Relaxed structures from a DFT study of the reaction Si3H8(g) → SiH(SiH3)2* + H* (dissociative adsorption) at neighbouring atoms of two dimers in one row (bare Ge and bare Ge) on clean Si(001)-2×1

They can include metastable forms and reference structures, such as a clean host or a free molecule. Learned potentials proposed many of the starting structures, and made any amorphous part.

A slab (Ge2H40Si113), relaxed in r2SCAN+rVV10 with the first 64 atoms held:
155
Lattice="15.3748 0 0 0 15.3748 0 0 0 27.5" pbc="T T F"
H 1.922 0.789 6
H 5.766 0.789 6
H 9.609 0.789 6
H 13.453 0.789 6
H 1.922 3.055 6
H 5.766 3.055 6
H 9.609 3.055 6
H 13.453 3.055 6
H 1.922 4.633 6
H 5.766 4.633 6
H 9.609 4.633 6
H 13.453 4.633 6
H 1.922 6.899 6
H 5.766 6.899 6
H 9.609 6.899 6
H 13.453 6.899 6
H 1.922 8.476 6
H 5.766 8.476 6
H 9.609 8.476 6
H 13.453 8.476 6
H 1.922 10.742 6
H 5.766 10.742 6
H 9.609 10.742 6
H 13.453 10.742 6
H 1.922 12.32 6
H 5.766 12.32 6
H 9.609 12.32 6
H 13.453 12.32 6
H 1.922 14.586 6
H 5.766 14.586 6
H 9.609 14.586 6
H 13.453 14.586 6
Si 1.922 1.922 6.968
Si 5.766 1.922 6.968
Si 9.609 1.922 6.968
Si 13.453 1.922 6.968
Si 1.922 5.766 6.968
Si 5.766 5.766 6.968
Si 9.609 5.766 6.968
Si 13.453 5.766 6.968
Si 1.922 9.609 6.968
Si 5.766 9.609 6.968
Si 9.609 9.609 6.968
Si 13.453 9.609 6.968
Si 1.922 13.453 6.968
Si 5.766 13.453 6.968
Si 9.609 13.453 6.968
Si 13.453 13.453 6.968
Si 0 1.922 8.327
Si 3.844 1.922 8.327
Si 7.687 1.922 8.327
Si 11.531 1.922 8.327
Si 0 5.766 8.327
Si 3.844 5.766 8.327
Si 7.687 5.766 8.327
Si 11.531 5.766 8.327
Si 0 9.609 8.327
Si 3.844 9.609 8.327
Si 7.687 9.609 8.327
Si 11.531 9.609 8.327
Si 0 13.453 8.327
Si 3.844 13.453 8.327
Si 7.687 13.453 8.327
Si 11.531 13.453 8.327
Si 3.908 0.001 9.68
Si 7.675 -0.001 9.687
Si 11.593 -0.001 9.686
Si 15.36 0.001 9.686
Si 3.858 3.843 9.683
Si 7.629 3.845 9.683
Si 11.549 3.843 9.686
Si 15.308 3.843 9.682
Si 3.907 7.687 9.679
Si 7.675 7.689 9.687
Si 11.59 7.689 9.686
Si 15.352 7.687 9.679
Si 3.86 11.532 9.684
Si 7.628 11.53 9.683
Si 11.55 11.532 9.686
Si 15.31 11.531 9.68
Si 1.955 0.001 10.941
Si 1.887 3.843 10.939
Si 9.583 3.845 10.946
Si 1.946 7.688 10.926
Si 1.889 11.532 10.939
Si 9.584 11.528 10.945
Si 9.639 7.695 10.955
Si 9.64 15.367 10.953
Si 5.794 0.002 11.137
Si 13.484 0.001 11.142
Si 5.737 3.841 11.134
Si 13.425 3.843 11.145
Si 5.793 7.686 11.136
Si 13.48 7.686 11.14
Si 5.738 11.533 11.136
Si 13.428 11.531 11.141
Si 1.923 1.923 12.271
Si 9.605 1.921 12.272
Si 1.913 5.772 12.255
Si 9.608 5.765 12.274
Si 1.915 9.603 12.256
Si 9.603 9.621 12.286
Si 9.602 13.441 12.281
Si 1.925 13.452 12.268
Si 5.768 1.923 12.545
Si 5.764 5.761 12.539
Si 5.766 9.611 12.537
Si 13.45 9.607 12.545
Si 5.769 13.456 12.543
Si 13.459 13.454 12.548
Si 13.454 1.921 12.553
Si 13.445 5.767 12.552
Si 3.744 1.817 13.802
Si 11.424 1.814 13.802
Si 0.108 2.028 13.808
Si 7.788 2.029 13.809
Si 7.794 5.633 13.776
Si 0.103 5.659 13.8
Si 3.732 5.872 13.775
Si 11.424 5.895 13.814
Si 3.735 9.502 13.776
Si 11.435 9.489 13.814
Si 0.105 9.714 13.798
Si 7.785 9.74 13.786
Si 0.111 13.346 13.805
Si 7.782 13.352 13.812
Si 11.434 13.547 13.8
Si 3.745 13.561 13.8
Si 1.001 0 14.537
Si 8.669 0 14.525
Si 2.859 3.847 14.53
Si 10.551 3.855 14.522
Si 0.988 7.686 14.54
Si 2.863 11.529 14.528
Si 10.569 11.518 14.543
Ge 8.589 7.688 14.706
Si 8.328 3.847 15.244
Si 3.232 7.687 15.238
Si 3.226 0 15.26
Si 0.638 3.848 15.261
Si 10.97 7.692 15.338
Si 0.641 11.526 15.258
Si 10.892 15.368 15.25
Ge 8.281 11.531 15.389
H 5.333 5.189 16.192
H 5.316 10.158 16.246
H 7.691 7.682 16.395
Si 5.556 5.651 17.586
Si 6.768 7.662 17.632
Si 5.539 9.664 17.629
H 4.245 5.881 18.244
H 6.313 4.614 18.33
H 4.229 9.412 18.281
H 6.289 10.688 18.398
H 7.744 7.656 18.755

A slab (Ge2H40Si113), relaxed in r2SCAN+rVV10 with the first 64 atoms held:
155
Lattice="15.3748 0 0 0 15.3748 0 0 0 27.5" pbc="T T F"
H 1.922 0.789 6
H 5.766 0.789 6
H 9.609 0.789 6
H 13.453 0.789 6
H 1.922 3.055 6
H 5.766 3.055 6
H 9.609 3.055 6
H 13.453 3.055 6
H 1.922 4.633 6
H 5.766 4.633 6
H 9.609 4.633 6
H 13.453 4.633 6
H 1.922 6.899 6
H 5.766 6.899 6
H 9.609 6.899 6
H 13.453 6.899 6
H 1.922 8.476 6
H 5.766 8.476 6
H 9.609 8.476 6
H 13.453 8.476 6
H 1.922 10.742 6
H 5.766 10.742 6
H 9.609 10.742 6
H 13.453 10.742 6
H 1.922 12.32 6
H 5.766 12.32 6
H 9.609 12.32 6
H 13.453 12.32 6
H 1.922 14.586 6
H 5.766 14.586 6
H 9.609 14.586 6
H 13.453 14.586 6
Si 1.922 1.922 6.968
Si 5.766 1.922 6.968
Si 9.609 1.922 6.968
Si 13.453 1.922 6.968
Si 1.922 5.766 6.968
Si 5.766 5.766 6.968
Si 9.609 5.766 6.968
Si 13.453 5.766 6.968
Si 1.922 9.609 6.968
Si 5.766 9.609 6.968
Si 9.609 9.609 6.968
Si 13.453 9.609 6.968
Si 1.922 13.453 6.968
Si 5.766 13.453 6.968
Si 9.609 13.453 6.968
Si 13.453 13.453 6.968
Si 0 1.922 8.327
Si 3.844 1.922 8.327
Si 7.687 1.922 8.327
Si 11.531 1.922 8.327
Si 0 5.766 8.327
Si 3.844 5.766 8.327
Si 7.687 5.766 8.327
Si 11.531 5.766 8.327
Si 0 9.609 8.327
Si 3.844 9.609 8.327
Si 7.687 9.609 8.327
Si 11.531 9.609 8.327
Si 0 13.453 8.327
Si 3.844 13.453 8.327
Si 7.687 13.453 8.327
Si 11.531 13.453 8.327
Si 3.908 0.001 9.68
Si 7.673 -0.001 9.687
Si 11.591 -0.001 9.685
Si 15.359 0 9.685
Si 3.86 3.844 9.685
Si 7.627 3.845 9.685
Si 11.548 3.842 9.683
Si 15.311 3.843 9.681
Si 3.908 7.687 9.681
Si 7.674 7.689 9.688
Si 11.591 7.689 9.684
Si 15.357 7.686 9.681
Si 3.86 11.532 9.684
Si 7.626 11.53 9.685
Si 11.547 11.532 9.683
Si 15.311 11.532 9.678
Si 1.954 0 10.94
Si 1.89 3.845 10.942
Si 9.584 3.844 10.944
Si 1.951 7.684 10.936
Si 1.889 11.53 10.938
Si 9.583 11.529 10.945
Si 9.64 7.696 10.953
Si 9.639 15.366 10.954
Si 5.792 0.002 11.138
Si 13.481 0.002 11.14
Si 5.736 3.845 11.14
Si 13.425 3.841 11.138
Si 5.793 7.687 11.14
Si 13.482 7.686 11.136
Si 5.736 11.532 11.14
Si 13.426 11.535 11.134
Si 1.921 1.921 12.268
Si 9.606 1.921 12.272
Si 1.918 5.768 12.27
Si 9.612 5.764 12.268
Si 1.913 9.605 12.26
Si 9.604 9.621 12.285
Si 9.602 13.441 12.283
Si 1.922 13.451 12.267
Si 5.765 1.923 12.548
Si 13.445 5.762 12.542
Si 5.763 9.609 12.546
Si 13.448 9.613 12.533
Si 5.765 13.457 12.546
Si 13.455 13.454 12.544
Si 13.449 1.922 12.55
Si 5.765 5.766 12.551
Si 3.739 1.816 13.802
Si 11.421 1.819 13.805
Si 0.104 2.026 13.802
Si 7.788 2.03 13.806
Si 7.806 5.638 13.772
Si 0.094 5.655 13.798
Si 3.737 5.873 13.803
Si 11.428 5.889 13.807
Si 3.729 9.503 13.787
Si 11.44 9.495 13.807
Si 0.094 9.719 13.793
Si 7.789 9.739 13.787
Si 0.106 13.346 13.801
Si 7.781 13.353 13.812
Si 11.434 13.547 13.803
Si 3.74 13.56 13.802
Si 0.995 -0.001 14.535
Si 8.668 0.001 14.524
Si 2.85 3.844 14.534
Si 10.542 3.857 14.527
Si 0.964 7.688 14.529
Si 2.851 11.532 14.532
Si 10.568 11.519 14.546
Ge 8.61 7.691 14.709
Si 8.316 3.848 15.245
Si 3.191 7.694 15.244
Si 10.89 15.37 15.249
Si 3.219 0 15.261
Si 0.626 3.843 15.258
Si 10.998 7.693 15.326
Si 0.626 11.528 15.256
Ge 8.278 11.532 15.39
H 5.977 6.465 16.4
H 5.276 10.15 16.416
H 7.985 7.796 16.496
Si 6.706 7.413 17.28
Si 5.586 9.432 17.678
H 4.337 9.136 18.422
H 6.477 10.27 18.52
H 8.437 5.235 18.809
Si 7.571 6.374 19.192
H 6.437 5.895 20.022
H 8.352 7.376 19.957

A slab (Ge2H40Si113), relaxed in r2SCAN+rVV10 with the first 64 atoms held:
155
Lattice="15.3748 0 0 0 15.3748 0 0 0 27.5" pbc="T T F"
H 1.922 0.789 6
H 5.766 0.789 6
H 9.609 0.789 6
H 13.453 0.789 6
H 1.922 3.055 6
H 5.766 3.055 6
H 9.609 3.055 6
H 13.453 3.055 6
H 1.922 4.633 6
H 5.766 4.633 6
H 9.609 4.633 6
H 13.453 4.633 6
H 1.922 6.899 6
H 5.766 6.899 6
H 9.609 6.899 6
H 13.453 6.899 6
H 1.922 8.476 6
H 5.766 8.476 6
H 9.609 8.476 6
H 13.453 8.476 6
H 1.922 10.742 6
H 5.766 10.742 6
H 9.609 10.742 6
H 13.453 10.742 6
H 1.922 12.32 6
H 5.766 12.32 6
H 9.609 12.32 6
H 13.453 12.32 6
H 1.922 14.586 6
H 5.766 14.586 6
H 9.609 14.586 6
H 13.453 14.586 6
Si 1.922 1.922 6.968
Si 5.766 1.922 6.968
Si 9.609 1.922 6.968
Si 13.453 1.922 6.968
Si 1.922 5.766 6.968
Si 5.766 5.766 6.968
Si 9.609 5.766 6.968
Si 13.453 5.766 6.968
Si 1.922 9.609 6.968
Si 5.766 9.609 6.968
Si 9.609 9.609 6.968
Si 13.453 9.609 6.968
Si 1.922 13.453 6.968
Si 5.766 13.453 6.968
Si 9.609 13.453 6.968
Si 13.453 13.453 6.968
Si 0 1.922 8.327
Si 3.844 1.922 8.327
Si 7.687 1.922 8.327
Si 11.531 1.922 8.327
Si 0 5.766 8.327
Si 3.844 5.766 8.327
Si 7.687 5.766 8.327
Si 11.531 5.766 8.327
Si 0 9.609 8.327
Si 3.844 9.609 8.327
Si 7.687 9.609 8.327
Si 11.531 9.609 8.327
Si 0 13.453 8.327
Si 3.844 13.453 8.327
Si 7.687 13.453 8.327
Si 11.531 13.453 8.327
Si 3.905 0.001 9.679
Si 7.672 -0.001 9.687
Si 11.591 -0.001 9.684
Si 15.358 0.001 9.683
Si 3.858 3.843 9.684
Si 7.626 3.845 9.685
Si 11.545 3.843 9.686
Si 15.308 3.843 9.681
Si 3.908 7.686 9.68
Si 7.675 7.689 9.689
Si 11.593 7.688 9.684
Si 15.359 7.687 9.684
Si 3.86 11.532 9.684
Si 7.627 11.53 9.684
Si 11.551 11.533 9.682
Si 15.313 11.531 9.68
Si 1.952 0.001 10.939
Si 1.888 3.843 10.94
Si 9.58 3.847 10.949
Si 1.955 7.686 10.939
Si 1.891 11.53 10.941
Si 9.587 11.531 10.941
Si 9.643 7.694 10.953
Si 9.639 15.368 10.952
Si 5.789 0.004 11.135
Si 13.482 0.003 11.138
Si 5.734 3.842 11.14
Si 13.423 3.844 11.141
Si 5.792 7.685 11.138
Si 13.483 7.684 11.138
Si 5.736 11.532 11.139
Si 13.429 11.531 11.136
Si 1.917 1.922 12.268
Si 9.605 1.92 12.272
Si 1.918 5.765 12.267
Si 9.607 5.769 12.279
Si 1.924 9.607 12.268
Si 9.615 9.624 12.276
Si 9.602 13.441 12.279
Si 1.919 13.454 12.266
Si 5.762 1.921 12.549
Si 13.449 1.922 12.549
Si 5.76 5.763 12.548
Si 13.443 5.764 12.549
Si 5.761 9.606 12.54
Si 13.454 9.609 12.539
Si 5.757 13.46 12.54
Si 13.457 13.454 12.541
Si 3.733 1.813 13.802
Si 11.422 1.82 13.803
Si 0.101 2.027 13.805
Si 7.787 2.028 13.807
Si 7.792 5.632 13.781
Si 0.099 5.655 13.8
Si 3.733 5.87 13.802
Si 11.425 5.891 13.817
Si 3.74 9.499 13.804
Si 11.444 9.489 13.811
Si 0.104 9.712 13.796
Si 7.795 9.728 13.76
Si 0.104 13.347 13.802
Si 7.773 13.368 13.8
Si 11.436 13.55 13.797
Si 3.734 13.563 13.8
Si 0.99 0 14.538
Si 8.675 0.004 14.529
Si 2.846 3.842 14.535
Si 10.54 3.856 14.529
Si 0.983 7.683 14.534
Si 2.856 11.53 14.533
Si 10.582 11.518 14.54
Ge 8.597 7.687 14.714
Si 8.316 3.843 15.248
Si 10.901 15.369 15.249
Si 3.214 0 15.264
Si 0.622 3.843 15.263
Si 3.208 7.684 15.261
Si 10.982 7.693 15.336
Si 0.631 11.527 15.252
Ge 8.28 11.534 15.339
H 7.795 7.625 16.446
H 6.01 9.238 16.512
Si 6.992 8.555 17.388
H 9.779 9.986 17.785
H 6.251 12.174 18.004
H 6.293 7.58 18.262
H 8.437 13.165 18.37
Si 8.487 9.962 18.516
Si 7.512 12.082 18.781
H 8.73 9.323 19.841
H 7.183 12.262 20.221

A slab (Ge2H42Si113), relaxed in r2SCAN+rVV10 with the first 64 atoms held:
157
Lattice="15.3748 0 0 0 15.3748 0 0 0 27.5" pbc="T T F"
H 1.922 0.789 6
H 5.766 0.789 6
H 9.609 0.789 6
H 13.453 0.789 6
H 1.922 3.055 6
H 5.766 3.055 6
H 9.609 3.055 6
H 13.453 3.055 6
H 1.922 4.633 6
H 5.766 4.633 6
H 9.609 4.633 6
H 13.453 4.633 6
H 1.922 6.899 6
H 5.766 6.899 6
H 9.609 6.899 6
H 13.453 6.899 6
H 1.922 8.476 6
H 5.766 8.476 6
H 9.609 8.476 6
H 13.453 8.476 6
H 1.922 10.742 6
H 5.766 10.742 6
H 9.609 10.742 6
H 13.453 10.742 6
H 1.922 12.32 6
H 5.766 12.32 6
H 9.609 12.32 6
H 13.453 12.32 6
H 1.922 14.586 6
H 5.766 14.586 6
H 9.609 14.586 6
H 13.453 14.586 6
Si 1.922 1.922 6.968
Si 5.766 1.922 6.968
Si 9.609 1.922 6.968
Si 13.453 1.922 6.968
Si 1.922 5.766 6.968
Si 5.766 5.766 6.968
Si 9.609 5.766 6.968
Si 13.453 5.766 6.968
Si 1.922 9.609 6.968
Si 5.766 9.609 6.968
Si 9.609 9.609 6.968
Si 13.453 9.609 6.968
Si 1.922 13.453 6.968
Si 5.766 13.453 6.968
Si 9.609 13.453 6.968
Si 13.453 13.453 6.968
Si 0 1.922 8.327
Si 3.844 1.922 8.327
Si 7.687 1.922 8.327
Si 11.531 1.922 8.327
Si 0 5.766 8.327
Si 3.844 5.766 8.327
Si 7.687 5.766 8.327
Si 11.531 5.766 8.327
Si 0 9.609 8.327
Si 3.844 9.609 8.327
Si 7.687 9.609 8.327
Si 11.531 9.609 8.327
Si 0 13.453 8.327
Si 3.844 13.453 8.327
Si 7.687 13.453 8.327
Si 11.531 13.453 8.327
Si 3.895 0.003 9.677
Si 7.676 0.003 9.684
Si 11.596 -0.001 9.688
Si 15.351 0.001 9.689
Si 3.864 3.843 9.685
Si 7.633 3.844 9.688
Si 11.547 3.841 9.687
Si 15.315 3.84 9.678
Si 3.896 7.686 9.681
Si 7.665 7.687 9.681
Si 11.585 7.691 9.69
Si 15.351 7.688 9.686
Si 3.859 11.531 9.682
Si 7.639 11.528 9.682
Si 11.559 11.53 9.683
Si 15.314 11.532 9.679
Si 1.944 -0.001 10.944
Si 1.894 3.84 10.937
Si 1.942 7.689 10.944
Si 9.624 7.699 10.949
Si 1.891 11.53 10.938
Si 9.598 11.52 10.943
Si 9.641 0.001 10.951
Si 9.586 3.848 10.958
Si 5.787 0.018 11.119
Si 5.742 3.845 11.142
Si 13.43 3.833 11.134
Si 5.784 7.675 11.129
Si 13.475 7.698 11.149
Si 5.745 11.529 11.124
Si 13.435 11.537 11.143
Si 13.48 15.364 11.158
Si 1.921 1.923 12.268
Si 9.613 1.922 12.291
Si 1.916 5.761 12.261
Si 9.576 5.778 12.268
Si 1.916 9.61 12.266
Si 9.612 9.612 12.278
Si 9.651 13.444 12.252
Si 1.913 13.451 12.262
Si 13.467 5.756 12.531
Si 5.75 9.602 12.521
Si 5.744 13.469 12.501
Si 5.765 1.924 12.551
Si 13.457 1.918 12.558
Si 5.77 5.76 12.554
Si 13.467 9.625 12.56
Si 13.457 13.443 12.578
Si 7.78 9.606 13.742
Si 7.782 13.462 13.703
Si 3.738 1.81 13.803
Si 11.435 1.804 13.831
Si 0.112 2.02 13.81
Si 7.785 2.042 13.824
Si 0.108 5.652 13.8
Si 7.804 5.682 13.799
Si 11.429 5.797 13.757
Si 3.734 5.863 13.788
Si 3.727 9.503 13.764
Si 11.417 9.616 13.79
Si 0.123 9.744 13.825
Si 0.125 13.321 13.828
Si 11.403 13.506 13.812
Si 3.728 13.557 13.754
Si 8.718 0.046 14.538
Si 2.852 3.838 14.537
Si 10.501 3.809 14.547
Si 0.983 7.694 14.513
Si 0.999 15.359 14.532
Si 2.986 11.532 14.677
Ge 8.361 7.668 15.017
Si 10.805 7.693 15.011
Ge 8.369 11.549 15.013
Si 10.832 11.552 15.01
Si 3.203 7.686 15.219
Si 3.228 15.354 15.237
Si 0.629 3.84 15.264
Si 8.288 3.863 15.253
Si 0.668 11.531 15.337
Si 10.929 15.346 15.256
H 4.098 11.768 16.174
H 11.364 7.662 16.393
H 11.335 11.539 16.415
H 7.816 7.702 16.455
H 4.917 9.592 16.821
Si 7.282 11.704 17.128
Si 5.038 11.027 17.173
H 7.37 13.103 17.631
H 9.521 9.685 18.129
H 4.401 11.279 18.49
Si 8.244 10.21 18.675
H 7.322 9.069 18.911
H 8.5 10.9 19.963

A slab (Ge2H40Si113), relaxed in r2SCAN+rVV10 with the first 64 atoms held:
155
Lattice="15.3748 0 0 0 15.3748 0 0 0 27.5" pbc="T T F"
H 1.922 0.789 6
H 5.766 0.789 6
H 9.609 0.789 6
H 13.453 0.789 6
H 1.922 3.055 6
H 5.766 3.055 6
H 9.609 3.055 6
H 13.453 3.055 6
H 1.922 4.633 6
H 5.766 4.633 6
H 9.609 4.633 6
H 13.453 4.633 6
H 1.922 6.899 6
H 5.766 6.899 6
H 9.609 6.899 6
H 13.453 6.899 6
H 1.922 8.476 6
H 5.766 8.476 6
H 9.609 8.476 6
H 13.453 8.476 6
H 1.922 10.742 6
H 5.766 10.742 6
H 9.609 10.742 6
H 13.453 10.742 6
H 1.922 12.32 6
H 5.766 12.32 6
H 9.609 12.32 6
H 13.453 12.32 6
H 1.922 14.586 6
H 5.766 14.586 6
H 9.609 14.586 6
H 13.453 14.586 6
Si 1.922 1.922 6.968
Si 5.766 1.922 6.968
Si 9.609 1.922 6.968
Si 13.453 1.922 6.968
Si 1.922 5.766 6.968
Si 5.766 5.766 6.968
Si 9.609 5.766 6.968
Si 13.453 5.766 6.968
Si 1.922 9.609 6.968
Si 5.766 9.609 6.968
Si 9.609 9.609 6.968
Si 13.453 9.609 6.968
Si 1.922 13.453 6.968
Si 5.766 13.453 6.968
Si 9.609 13.453 6.968
Si 13.453 13.453 6.968
Si 0 1.922 8.327
Si 3.844 1.922 8.327
Si 7.687 1.922 8.327
Si 11.531 1.922 8.327
Si 0 5.766 8.327
Si 3.844 5.766 8.327
Si 7.687 5.766 8.327
Si 11.531 5.766 8.327
Si 0 9.609 8.327
Si 3.844 9.609 8.327
Si 7.687 9.609 8.327
Si 11.531 9.609 8.327
Si 0 13.453 8.327
Si 3.844 13.453 8.327
Si 7.687 13.453 8.327
Si 11.531 13.453 8.327
Si 3.893 0.003 9.675
Si 7.673 0.002 9.682
Si 11.594 -0.001 9.689
Si 15.351 0.001 9.688
Si 3.862 3.843 9.683
Si 7.63 3.845 9.685
Si 11.547 3.842 9.687
Si 15.316 3.841 9.678
Si 3.895 7.686 9.679
Si 7.668 7.688 9.684
Si 11.584 7.691 9.692
Si 15.353 7.688 9.686
Si 3.86 11.531 9.68
Si 7.643 11.527 9.687
Si 11.559 11.53 9.685
Si 15.316 11.532 9.679
Si 1.944 0 10.943
Si 1.894 3.841 10.939
Si 1.943 7.689 10.945
Si 1.893 11.531 10.938
Si 9.637 15.372 10.95
Si 9.583 3.846 10.954
Si 9.627 7.694 10.959
Si 9.603 11.515 10.955
Si 5.783 0.019 11.113
Si 5.738 3.845 11.137
Si 13.431 3.833 11.133
Si 5.783 7.675 11.126
Si 13.477 7.696 11.149
Si 5.744 11.529 11.123
Si 13.437 11.54 11.143
Si 13.479 15.367 11.158
Si 1.926 1.922 12.269
Si 9.607 1.92 12.283
Si 1.92 5.761 12.263
Si 9.572 5.772 12.273
Si 1.918 9.612 12.266
Si 9.608 9.606 12.299
Si 9.647 13.442 12.258
Si 1.914 13.453 12.262
Si 5.761 1.924 12.544
Si 5.766 5.759 12.548
Si 13.473 5.756 12.531
Si 5.744 9.602 12.517
Si 5.739 13.472 12.496
Si 13.458 1.921 12.56
Si 13.481 9.625 12.557
Si 13.464 13.446 12.577
Si 7.764 9.606 13.747
Si 7.773 13.466 13.701
Si 3.743 1.81 13.807
Si 11.427 1.817 13.821
Si 0.117 2.022 13.808
Si 7.778 2.046 13.813
Si 0.112 5.652 13.803
Si 7.793 5.675 13.794
Si 11.438 5.794 13.76
Si 3.738 5.862 13.791
Si 3.727 9.502 13.765
Si 11.444 9.622 13.799
Si 0.131 9.746 13.829
Si 0.13 13.323 13.83
Si 11.414 13.521 13.81
Si 3.729 13.561 13.755
Si 8.706 0.051 14.531
Si 2.857 3.837 14.54
Si 10.488 3.818 14.543
Si 0.987 7.694 14.517
Si 1.008 15.362 14.532
Si 2.985 11.534 14.674
Ge 8.339 7.662 15.012
Si 10.784 7.693 14.96
Ge 8.355 11.553 15.008
Si 10.815 11.562 14.96
Si 3.208 7.686 15.224
Si 3.237 15.355 15.247
Si 10.916 15.362 15.245
Si 0.635 3.839 15.263
Si 8.268 3.861 15.253
Si 0.669 11.534 15.345
H 4.112 11.774 16.184
H 7.812 7.691 16.456
H 4.929 9.595 16.824
Si 7.291 11.709 17.135
Si 5.047 11.029 17.181
H 7.381 13.11 17.633
H 9.562 9.717 18.11
H 4.412 11.273 18.501
Si 8.278 10.217 18.666
H 7.374 9.06 18.894
H 8.528 10.898 19.96
